Relaxed surfaces of VCu2I5 (Cm)

Miller indices refer to the conventional cell with roughly a = 13.6 Å, b = 4.1 Å, c = 10.0 Å, beta = 120.3°. A slab's termination, or an adsorbate's site, needn't be the most stable one. Unless it was free, the lattice is the bulk crystal's, which may come from another functional.

A (20-1) slab (4 Cu, 10 I and 2 V atoms, net moment 4.2 μB), relaxed in r2SCAN with the first 8 atoms held:
16
Lattice="4.1443 0 0 2.0722 8.9592 0 0 0 26.779" pbc="T T F"
I 2.072 5.242 6.049
Cu 4.144 4.151 6.99
I 4.144 1.729 7.708
Cu 2.072 5.951 8.556
I 4.144 7.493 8.953
V 2.072 1.316 9.658
I 2.072 4.04 10.33
I 4.144 0.85 11.47
Cu 2.072 4.963 12.797
I 4.144 6.46 13.017
I 2.072 2.973 14.476
Cu 4.144 7.318 15.45
I 2.072 8.82 15.843
V 4.144 2.754 16.418
I 4.144 5.367 17.111
I 2.072 2.212 18.207

A (20-1) slab (4 Cu, 10 I and 2 V atoms, net moment 4.2 μB), relaxed in r2SCAN with the first 8 atoms held:
16
Lattice="4.1443 0 0 2.0722 8.9592 0 0 0 26.779" pbc="T T F"
I 2.072 2.185 6.049
I 4.144 5.341 7.149
V 4.144 2.728 7.84
I 2.072 8.786 8.409
Cu 4.144 7.285 8.821
I 2.072 2.951 9.777
I 4.144 6.418 11.251
Cu 2.072 4.917 11.47
I 4.144 0.798 12.76
I 2.072 4.012 13.943
V 2.072 1.248 14.56
I 4.144 7.449 15.308
Cu 2.072 5.914 15.716
I 4.144 1.668 16.519
Cu 4.144 4.079 17.271
I 2.072 5.174 18.211

A (20-1) slab with H added as an adsorbate (8 Cu, 1 H, 20 I and 4 V atoms, net moment 9.2 μB), relaxed in r2SCAN with the first 16 atoms held:
33
Lattice="8.2887 0 0 2.0722 8.9592 0 0 0 26.779" pbc="T T F"
I 2.072 2.185 6.049
I 6.217 2.185 6.049
I 4.144 5.341 7.149
I 8.289 5.341 7.149
V 4.144 2.728 7.84
V 8.289 2.728 7.84
I 2.072 8.786 8.409
I 6.217 8.786 8.409
Cu 4.144 7.285 8.821
Cu 8.289 7.285 8.821
I 2.072 2.951 9.777
I 6.217 2.951 9.777
I 4.144 6.418 11.251
I 8.289 6.418 11.251
Cu 2.072 4.917 11.47
Cu 6.217 4.917 11.47
I 4.101 0.733 12.838
I 8.277 0.701 12.872
I 2.021 4.015 13.939
I 6.286 3.954 13.923
V 2.079 1.305 14.621
V 6.161 1.137 14.657
I 8.152 7.299 15.415
Cu 5.909 5.824 15.731
Cu 2.843 5.513 15.796
I 4.109 7.73 15.848
H 4.489 4.945 15.863
I 4.175 1.724 16.592
I 8.256 1.694 16.586
Cu 4.426 4.159 17.297
Cu 8.414 3.981 17.564
I 2.229 5.108 18.332
I 6.409 5.212 18.439

A (20-1) slab with CO added as an adsorbate (1 C, 8 Cu, 20 I, 1 O and 4 V atoms, net moment 8.4 μB), relaxed in r2SCAN with the first 16 atoms held:
34
Lattice="8.2887 0 0 2.0722 8.9592 0 0 0 26.779" pbc="T T F"
I 2.072 2.185 6.049
I 6.217 2.185 6.049
I 4.144 5.341 7.149
I 8.289 5.341 7.149
V 4.144 2.728 7.84
V 8.289 2.728 7.84
I 2.072 8.786 8.409
I 6.217 8.786 8.409
Cu 4.144 7.285 8.821
Cu 8.289 7.285 8.821
I 2.072 2.951 9.777
I 6.217 2.951 9.777
I 4.144 6.418 11.251
I 8.289 6.418 11.251
Cu 2.072 4.917 11.47
Cu 6.217 4.917 11.47
I 4.153 0.814 12.767
I 8.293 0.81 12.768
I 2.08 4.015 13.941
I 6.218 4.021 13.944
V 2.073 1.263 14.567
V 6.228 1.273 14.569
I 4.148 7.46 15.268
I 8.296 7.467 15.297
Cu 2.07 5.958 15.658
Cu 6.229 5.966 15.664
I 4.149 1.642 16.512
I 8.297 1.64 16.535
Cu 8.294 4.01 17.373
I 2.125 5.143 18.128
I 6.174 5.138 18.129
Cu 4.148 3.495 18.395
C 4.139 2.635 20.004
O 4.131 2.114 21.012

A (20-1) slab with CO added as an adsorbate (1 C, 8 Cu, 20 I, 1 O and 4 V atoms, net moment 6.8 μB), relaxed in r2SCAN with the first 16 atoms held:
34
Lattice="8.2887 0 0 2.0722 8.9592 0 0 0 26.779" pbc="T T F"
I 2.072 5.242 6.049
I 6.217 5.242 6.049
Cu 4.144 4.151 6.99
Cu 8.289 4.151 6.99
I 4.144 1.729 7.708
I 8.289 1.729 7.708
Cu 2.072 5.951 8.556
Cu 6.217 5.951 8.556
I 4.144 7.493 8.953
I 8.289 7.493 8.953
V 2.072 1.316 9.658
V 6.217 1.316 9.658
I 2.072 4.04 10.33
I 6.217 4.04 10.33
I 4.144 0.85 11.47
I 8.289 0.85 11.47
Cu 2.115 4.888 12.845
I 8.247 6.308 12.868
I 4.164 6.446 13.061
Cu 6.236 6.169 14.607
I 2.376 3.157 14.735
Cu 8.37 7.61 14.998
Cu 4.041 7.297 15.486
I 6.391 3.702 15.6
I 2.093 8.958 15.601
I 6.29 8.397 16.183
O 8.939 5.864 16.476
V 1.877 4.267 17.038
C 8.247 5.103 17.117
I 3.748 5.887 17.747
V 7.403 3.783 18.143
I 1.245 2.277 18.647
I 5.585 2.184 19.102
I 7.563 5.67 19.899

A (20-1) slab (8 Cu, 20 I and 4 V atoms, net moment 8.5 μB), relaxed in r2SCAN with the first 16 atoms held:
32
Lattice="8.2887 0 0 2.0722 8.9592 0 0 0 26.779" pbc="T T F"
I 2.072 2.185 6.049
I 6.217 2.185 6.049
I 4.144 5.341 7.149
I 8.289 5.341 7.149
V 4.144 2.728 7.84
V 8.289 2.728 7.84
I 2.072 8.786 8.409
I 6.217 8.786 8.409
Cu 4.144 7.285 8.821
Cu 8.289 7.285 8.821
I 2.072 2.951 9.777
I 6.217 2.951 9.777
I 4.144 6.418 11.251
I 8.289 6.418 11.251
Cu 2.072 4.917 11.47
Cu 6.217 4.917 11.47
I 4.14 0.79 12.753
I 8.285 0.789 12.754
I 2.065 4.008 13.939
I 6.215 4.004 13.938
V 2.069 1.244 14.553
V 6.212 1.236 14.555
I 4.142 7.442 15.297
I 8.283 7.434 15.301
Cu 2.078 5.906 15.722
Cu 6.202 5.9 15.721
I 4.14 1.681 16.508
I 8.285 1.659 16.513
Cu 4.144 4.121 17.198
Cu 8.286 4.061 17.286
I 2.071 5.165 18.21
I 6.214 5.166 18.212
